Relaxed surfaces of Ir2TeS3 (Pnma)

Miller indices refer to the conventional cell with roughly a = 20.9 Å, b = 3.7 Å, c = 5.9 Å. A slab's termination, or an adsorbate's site, needn't be the most stable one. Unless it was free, the lattice is the bulk crystal's, which may come from another functional.

A (301) slab (24 Ir, 36 S and 12 Te atoms), relaxed in r2SCAN+rVV10:
72
Lattice="3.6963 0 0 0 27.3452 0 0 0 27.5226" pbc="T T F"
Te 2.772 17.418 7.121
S 2.772 14.992 7.404
Te 0.924 12.088 7.576
S 0.924 8.807 8.156
Ir 2.772 10.324 8.185
S 0.924 5.019 8.299
S 2.772 22.256 8.4
S 2.772 2.319 8.678
Ir 0.924 14.453 8.865
Ir 2.772 24.53 8.909
S 2.772 26.785 8.914
Ir 0.924 0.877 9.045
S 0.924 19.528 9.08
Ir 2.772 18.044 9.64
Ir 2.772 4.443 9.727
S 0.924 16.553 9.908
Ir 0.924 21.767 9.946
S 0.924 24.15 10.149
S 2.772 13.684 10.166
S 2.772 10.199 10.402
Te 2.772 6.861 10.636
Ir 0.924 8.616 10.567
S 0.924 3.94 11.141
Te 0.924 1.387 11.465
Te 2.772 21.326 11.603
S 2.772 18.795 11.877
Te 0.924 15.871 12.34
Ir 2.772 14.145 12.474
S 0.924 12.557 12.659
S 2.772 25.97 12.85
S 0.924 9.018 12.874
Ir 2.772 1 13.112
S 2.772 6.165 13.105
Ir 0.924 18.3 13.312
Ir 0.924 4.674 13.369
S 0.924 23.33 13.608
S 2.772 3.209 13.914
Ir 2.772 8.239 14.21
Ir 2.772 21.865 14.154
S 0.924 20.374 14.418
Ir 0.924 25.539 14.411
S 2.772 17.521 14.649
S 0.924 0.569 14.673
S 2.772 13.982 14.863
Ir 0.924 12.394 15.049
Te 2.772 10.668 15.183
S 0.924 7.744 15.646
Te 0.924 5.213 15.919
Te 2.772 25.152 16.058
S 2.772 22.599 16.382
Te 0.924 19.678 16.887
Ir 2.772 17.923 16.955
S 0.924 16.34 17.121
S 2.772 2.389 17.373
S 0.924 12.855 17.356
Ir 2.772 4.773 17.577
S 2.772 9.986 17.615
Ir 0.924 22.097 17.796
Ir 0.924 8.495 17.883
S 2.772 7.011 18.443
Ir 2.772 25.662 18.478
Ir 0.924 2.01 18.613
S 0.924 27.099 18.609
Ir 2.772 12.086 18.658
S 0.924 24.22 18.844
S 0.924 4.283 19.123
S 2.772 21.52 19.223
Ir 0.924 16.215 19.338
S 2.772 17.732 19.367
Te 2.772 14.451 19.946
S 0.924 11.547 20.119
Te 0.924 9.121 20.402

A (101) slab (16 Ir, 24 S and 8 Te atoms), relaxed in r2SCAN+rVV10:
48
Lattice="3.6963 0 0 0 21.7094 0 0 0 25.2554" pbc="T T F"
S 0.924 19.854 6.911
S 0.924 6.969 7.686
Ir 2.772 8.395 8.214
S 0.924 9.873 8.177
Ir 2.772 19.261 8.22
Te 0.924 15.846 8.333
S 0.924 2.213 8.441
S 2.772 12.737 8.531
Ir 2.772 3.636 9.05
S 0.924 18.214 9.275
Te 0.924 5.32 9.581
Ir 0.924 11.672 9.739
Ir 2.772 14.789 9.805
Te 2.772 21.088 9.919
S 2.772 8.179 10.414
Ir 0.924 1.002 10.552
S 0.924 13.723 10.945
S 2.772 2.503 11.05
Te 2.772 10.647 11.122
Ir 0.924 7.146 11.499
S 2.772 16.413 11.454
Ir 0.924 17.96 11.594
S 2.772 19.441 11.934
S 2.772 5.904 12.424
S 0.924 0.464 12.831
S 0.924 8.635 13.321
Ir 2.772 10.117 13.661
S 0.924 11.664 13.801
Ir 2.772 20.93 13.756
Te 0.924 17.429 14.133
S 0.924 3.864 14.205
S 2.772 14.354 14.31
Ir 2.772 5.366 14.703
S 0.924 19.898 14.841
Te 0.924 6.989 15.336
Ir 0.924 13.288 15.45
Ir 2.772 16.405 15.516
Te 2.772 1.047 15.675
S 2.772 9.863 15.98
Ir 0.924 2.732 16.205
S 0.924 15.34 16.725
S 2.772 4.154 16.815
Te 2.772 12.231 16.922
Ir 0.924 8.815 17.035
Ir 0.924 19.682 17.042
S 2.772 18.204 17.078
S 2.772 21.108 17.57
S 2.772 8.222 18.344

A (001) slab (16 Ir, 24 S and 8 Te atoms), relaxed in r2SCAN+rVV10:
48
Lattice="3.6963 0 0 0 20.8983 0 0 0 25.736" pbc="T T F"
S 0.924 0.18 7.13
S 2.772 13.753 7.435
S 0.924 4.921 7.691
Te 2.772 17.976 7.775
Ir 2.772 1.389 8.104
Ir 0.924 14.667 8.545
Ir 2.772 6.164 8.576
S 0.924 7.595 8.933
Ir 0.924 19.393 8.921
Te 0.924 2.843 9.083
S 2.772 15.947 9.295
S 2.772 20.696 9.753
S 2.772 10.261 9.976
S 2.772 5.374 10.641
Te 0.924 13.334 10.657
Ir 0.924 8.931 10.898
S 0.924 18.268 10.94
Ir 0.924 4.09 11.412
Ir 2.772 16.81 11.459
Ir 2.772 11.947 11.684
S 2.772 2.645 11.992
Te 2.772 7.572 11.971
S 0.924 15.47 12.169
S 0.924 10.627 12.582
S 0.924 0.177 13.154
S 0.924 5.021 13.567
S 2.772 13.094 13.744
Te 2.772 18.021 13.765
Ir 2.772 1.498 14.052
Ir 2.772 6.361 14.277
Ir 0.924 14.539 14.324
S 0.924 7.818 14.796
Ir 0.924 19.38 14.838
Te 0.924 2.885 15.078
S 2.772 15.824 15.095
S 2.772 20.711 15.76
S 2.772 10.247 15.983
S 2.772 5.497 16.441
Te 0.924 13.293 16.653
Ir 0.924 8.944 16.815
S 0.924 18.044 16.803
Ir 0.924 4.218 17.191
Ir 2.772 16.613 17.16
Ir 2.772 11.838 17.632
Te 2.772 7.527 17.961
S 0.924 15.37 18.045
S 2.772 3.304 18.301
S 0.924 10.63 18.606

A (201) slab (24 Ir, 36 S and 12 Te atoms), relaxed in r2SCAN+rVV10 with the first 36 atoms held:
72
Lattice="3.6963 0 0 0 23.9786 0 0 0 30.8724" pbc="T T F"
Ir 0.924 16.262 11.897
S 2.772 0.323 11.988
Ir 0.924 22.796 11.964
S 2.772 21.259 12.217
S 0.924 3.157 12.283
S 0.924 18.581 12.479
S 0.924 6.759 12.776
Ir 2.772 8.36 12.97
Te 0.924 10.055 13.202
S 2.772 13.03 13.265
Ir 2.772 2.143 13.466
Te 2.772 15.58 13.466
Ir 0.924 12.269 14.563
Te 0.924 22.81 14.564
S 0.924 1.382 14.765
Te 2.772 4.357 14.828
Ir 0.924 6.052 15.06
S 2.772 7.653 15.254
S 2.772 19.81 15.551
S 2.772 11.255 15.746
S 0.924 17.132 15.813
S 0.924 14.089 16.041
Ir 2.772 15.594 16.065
Ir 2.772 22.128 16.133
Ir 0.924 19.144 17.02
Ir 0.924 1.7 17.088
S 2.772 3.205 17.112
S 2.772 0.163 17.34
S 0.924 6.039 17.407
S 0.924 21.463 17.602
S 0.924 9.641 17.9
Ir 2.772 11.242 18.093
Te 0.924 12.937 18.325
S 2.772 15.912 18.388
Ir 2.772 5.025 18.59
Te 2.772 18.463 18.589
S 0.924 23.639 7.016
Te 0.924 7.715 7.689
S 0.924 4.369 7.792
Ir 2.772 5.781 8.184
Ir 2.772 23.338 8.419
S 2.772 11.057 8.769
Te 0.924 19.925 9.363
Te 2.772 1.554 9.635
Ir 0.924 9.616 9.558
S 0.924 22.508 9.667
Ir 0.924 3.299 9.953
S 2.772 4.895 10.226
S 2.772 16.95 10.442
S 2.772 8.487 10.585
S 0.924 14.15 10.625
Ir 2.772 12.61 11.015
S 0.924 11.242 11.088
Ir 2.772 19.275 11.063
Te 0.924 1.687 19.692
Ir 0.924 15.138 19.683
S 0.924 4.257 19.858
Te 2.772 7.235 20.021
Ir 0.924 9.001 20.125
S 2.772 10.508 20.39
S 2.772 22.664 20.779
S 2.772 14.299 20.964
S 0.924 17.003 21.144
Ir 2.772 18.5 21.068
Ir 2.772 1.018 21.293
S 0.924 19.811 21.52
Ir 0.924 4.554 22.043
Ir 0.924 22.006 22.095
S 2.772 6.068 22.245
S 2.772 3.128 22.391
S 0.924 0.354 22.732
Te 2.772 21.601 23.96
